Relaxed crystal structures

Ca2PdSi (P21/m), relaxed in r2SCAN:
{"group": "P2_1/m", "cell": {"a": 5.417, "b": 4.467, "c": 8.322, "beta": 101.33}, "sites": [["Ca", "2e", 0.2177, 0.25, 0.4205], ["Ca", "2e", 0.7174, 0.25, 0.9336], ["Pd", "2e", 0.6803, 0.25, 0.2743], ["Si", "2e", 0.1791, 0.25, 0.7713]]}

Ca2PdH4 (Pnma), relaxed in r2SCAN:
{"group": "Pnma", "cell": {"a": 7.16, "b": 5.238, "c": 9.202}, "sites": [["Ca", "4c", 0.6534, 0.25, 0.4117], ["Ca", "4c", 0.9917, 0.25, 0.6714], ["Pd", "4c", 0.2395, 0.25, 0.4141], ["H", "4c", 0.9948, 0.25, 0.4069], ["H", "4c", 0.3223, 0.25, 0.5969], ["H", "8d", 0.3242, 0.97, 0.3418]]}

Ca2PdO4 (Pbam), relaxed in r2SCAN:
{"group": "Pbam", "cell": {"a": 5.756, "b": 9.423, "c": 3.204}, "sites": [["Pd", "2a", 0, 0, 0], ["Ca", "4h", 0.0825, 0.3151, 0.5], ["O", "4h", 0.213, 0.0488, 0.5], ["O", "4g", 0.3666, 0.303, 0]]}

Ca3Pd2O6 (C2/c), relaxed in r2SCAN:
{"group": "C2/c", "cell": {"a": 9.037, "b": 9.426, "c": 6.516, "beta": 89.13}, "sites": [["Ca", "8f", 0.3114, 0.0759, 0.6281], ["Ca", "4e", 0, 0.095, 0.25], ["Pd", "4c", 0.25, 0.25, 0], ["Pd", "4e", 0.5, 0.1809, 0.25], ["O", "8f", 0.2766, 0.186, 0.2904], ["O", "8f", 0.3473, 0.438, 0.0612], ["O", "8f", 0.4504, 0.1666, 0.9483]]}

Ca6Pd3PtO12 (P-1), relaxed in r2SCAN:
{"group": "P-1", "cell": {"a": 6.533, "b": 6.553, "c": 6.527, "alpha": 89.13, "beta": 89.22, "gamma": 92.2}, "sites": [["Ca", "2i", 0.2353, 0.3874, 0.625], ["Ca", "2i", 0.612, 0.7641, 0.8717], ["Ca", "2i", 0.9041, 0.0918, 0.2492], ["Pt", "1c", 0, 0.5, 0], ["Pd", "1f", 0.5, 0, 0.5], ["Pd", "2i", 0.3218, 0.6834, 0.2515], ["O", "2i", 0.0939, 0.465, 0.2916], ["O", "2i", 0.5387, 0.9113, 0.2101], ["O", "2i", 0.909, 0.786, 0.0608], ["O", "2i", 0.2143, 0.0907, 0.4391], ["O", "2i", 0.2854, 0.6193, 0.9504], ["O", "2i", 0.3848, 0.7165, 0.5525]]}

Ca6Pd3RhO12 (P-1), relaxed in r2SCAN:
{"group": "P-1", "cell": {"a": 6.503, "b": 6.529, "c": 6.522, "alpha": 89.59, "beta": 89, "gamma": 92.26}, "sites": [["Ca", "2i", 0.2303, 0.3887, 0.6252], ["Ca", "2i", 0.6141, 0.763, 0.8713], ["Ca", "2i", 0.9036, 0.0946, 0.2517], ["Rh", "1c", 0, 0.5, 0], ["Pd", "1f", 0.5, 0, 0.5], ["Pd", "2i", 0.3221, 0.6811, 0.2512], ["O", "2i", 0.096, 0.4612, 0.2918], ["O", "2i", 0.5408, 0.911, 0.2091], ["O", "2i", 0.9147, 0.7831, 0.0612], ["O", "2i", 0.2136, 0.0887, 0.4384], ["O", "2i", 0.2858, 0.6119, 0.952], ["O", "2i", 0.3833, 0.7168, 0.5534]]}

Ca7Pd3O12 (C2), relaxed in r2SCAN:
{"group": "C2", "cell": {"a": 9.139, "b": 9.331, "c": 6.502, "beta": 90.5}, "sites": [["Ca", "4c", 0.3186, 0.074, 0.37], ["Ca", "4c", 0.187, 0.4333, 0.1272], ["Ca", "2a", 0, 0.1, 0], ["Ca", "2b", 0.5, 0.3907, 0.5], ["Ca", "2b", 0, 0.248, 0.5], ["Pd", "4c", 0.2518, 0.2621, 0.7457], ["Pd", "2a", 0.5, 0.1853, 0], ["O", "4c", 0.278, 0.1919, 0.0375], ["O", "4c", 0.3585, 0.4453, 0.8086], ["O", "4c", 0.4435, 0.162, 0.6971], ["O", "4c", 0.2381, 0.3186, 0.4495], ["O", "4c", 0.139, 0.0801, 0.6799], ["O", "4c", 0.063, 0.3626, 0.8023]]}

SrCa6Pd3O12 (C2), relaxed in r2SCAN:
{"group": "C2", "cell": {"a": 9.208, "b": 9.396, "c": 6.529, "beta": 90.77}, "sites": [["Ca", "4c", 0.3194, 0.074, 0.3704], ["Ca", "4c", 0.1874, 0.4339, 0.1277], ["Sr", "2a", 0, 0.1097, 0], ["Ca", "2b", 0.5, 0.3909, 0.5], ["Ca", "2b", 0, 0.2476, 0.5], ["Pd", "4c", 0.2525, 0.2614, 0.7414], ["Pd", "2a", 0.5, 0.1859, 0], ["O", "4c", 0.2801, 0.1921, 0.0339], ["O", "4c", 0.3551, 0.4431, 0.8044], ["O", "4c", 0.444, 0.1635, 0.6971], ["O", "4c", 0.2373, 0.3159, 0.4456], ["O", "4c", 0.1444, 0.0786, 0.6681], ["O", "4c", 0.0641, 0.3617, 0.7997]]}

BaCa6Pd3O12 (C2), relaxed in r2SCAN:
{"group": "C2", "cell": {"a": 9.348, "b": 9.471, "c": 6.546, "beta": 91.56}, "sites": [["Ca", "4c", 0.3205, 0.074, 0.3694], ["Ca", "4c", 0.1856, 0.434, 0.1301], ["Ba", "2a", 0, 0.1099, 0], ["Ca", "2b", 0.5, 0.3894, 0.5], ["Ca", "2b", 0, 0.2467, 0.5], ["Pd", "4c", 0.2532, 0.2598, 0.7363], ["Pd", "2a", 0.5, 0.1855, 0], ["O", "4c", 0.2847, 0.1913, 0.0299], ["O", "4c", 0.3533, 0.4391, 0.7976], ["O", "4c", 0.4431, 0.1633, 0.6962], ["O", "4c", 0.2351, 0.3115, 0.4399], ["O", "4c", 0.1494, 0.0761, 0.6571], ["O", "4c", 0.0686, 0.3646, 0.7945]]}

SrCa6Pd3O12 (P1), relaxed in r2SCAN:
{"group": "P1", "cell": {"a": 6.543, "b": 6.593, "c": 6.57, "alpha": 90.01, "beta": 90.56, "gamma": 91.56}, "sites": [["Ca", "1a", 0.2446, 0.3926, 0.37], ["Ca", "1a", 0.6063, 0.7595, 0.6317], ["Sr", "1a", 0.7543, 0.6232, 0.129], ["Ca", "1a", 0.3812, 0.2489, 0.8738], ["Ca", "1a", 0.9023, 0.0998, -0.0011], ["Ca", "1a", 0.1092, 0.8926, 0.5032], ["Ca", "1a", 0.7514, 0.2489, 0.5021], ["Pd", "1a", 0.9928, 0.5138, 0.7469], ["Pd", "1a", 0.4824, 0.0119, 0.2576], ["Pd", "1a", 0.3149, 0.6888, 0.0007], ["O", "1a", 0.0978, 0.4643, 0.0348], ["O", "1a", 0.5263, 0.9228, 0.9653], ["O", "1a", 0.9149, 0.8046, 0.805], ["O", "1a", 0.1923, 0.0851, 0.1962], ["O", "1a", 0.2835, 0.6089, 0.7007], ["O", "1a", 0.3886, 0.7209, 0.3041], ["O", "1a", 0.9236, 0.5573, 0.4559], ["O", "1a", 0.4416, 0.079, 0.5515], ["O", "1a", 0.0608, 0.2226, 0.6821], ["O", "1a", 0.7792, 0.9506, 0.327], ["O", "1a", 0.7021, 0.4208, 0.7977], ["O", "1a", 0.5676, 0.2979, 0.2026]]}

SrCa6Pd3O12 (P2/c), relaxed in r2SCAN:
{"group": "P2/n", "cell": {"a": 9.235, "b": 9.387, "c": 6.53, "beta": 90.4}, "sites": [["Pd", "2a", 0, 0, 0], ["Pd", "2b", 0.5, 0.5, 0], ["Pd", "2e", 0.25, 0.9355, 0.25], ["Sr", "2e", 0.25, 0.3509, 0.25], ["Ca", "2f", 0.75, 0.506, 0.25], ["Ca", "2f", 0.75, 0.8622, 0.25], ["Ca", "4g", 0.061, 0.8169, 0.619], ["Ca", "4g", 0.5727, 0.323, 0.6226], ["O", "4g", 0.0313, 0.9405, 0.2934], ["O", "4g", 0.0977, 0.1865, 0.0523], ["O", "4g", 0.196, 0.914, 0.946], ["O", "4g", 0.6097, 0.6795, 0.0815], ["O", "4g", 0.6845, 0.3888, 0.9545], ["O", "4g", 0.513, 0.4397, 0.2956]]}

SrCa6Pd3O12 (P2/c), relaxed in r2SCAN:
{"group": "P2/c", "cell": {"a": 9.272, "b": 9.362, "c": 6.524, "beta": 90.85}, "sites": [["Ca", "4g", 0.3176, 0.0688, 0.617], ["Ca", "4g", 0.1839, 0.4281, 0.3786], ["Sr", "2f", 0.5, 0.6042, 0.25], ["Ca", "2e", 0, 0.1137, 0.25], ["Ca", "2e", 0, 0.7609, 0.25], ["Pd", "4g", 0.2485, 0.2501, 0.9974], ["Pd", "2f", 0.5, 0.178, 0.25], ["O", "4g", 0.2803, 0.1815, 0.2894], ["O", "4g", 0.3443, 0.4323, 0.0678], ["O", "4g", 0.4392, 0.1519, 0.9502], ["O", "4g", 0.2321, 0.3046, 0.7009], ["O", "4g", 0.1356, 0.0657, 0.9297], ["O", "4g", 0.0604, 0.347, 0.0574]]}
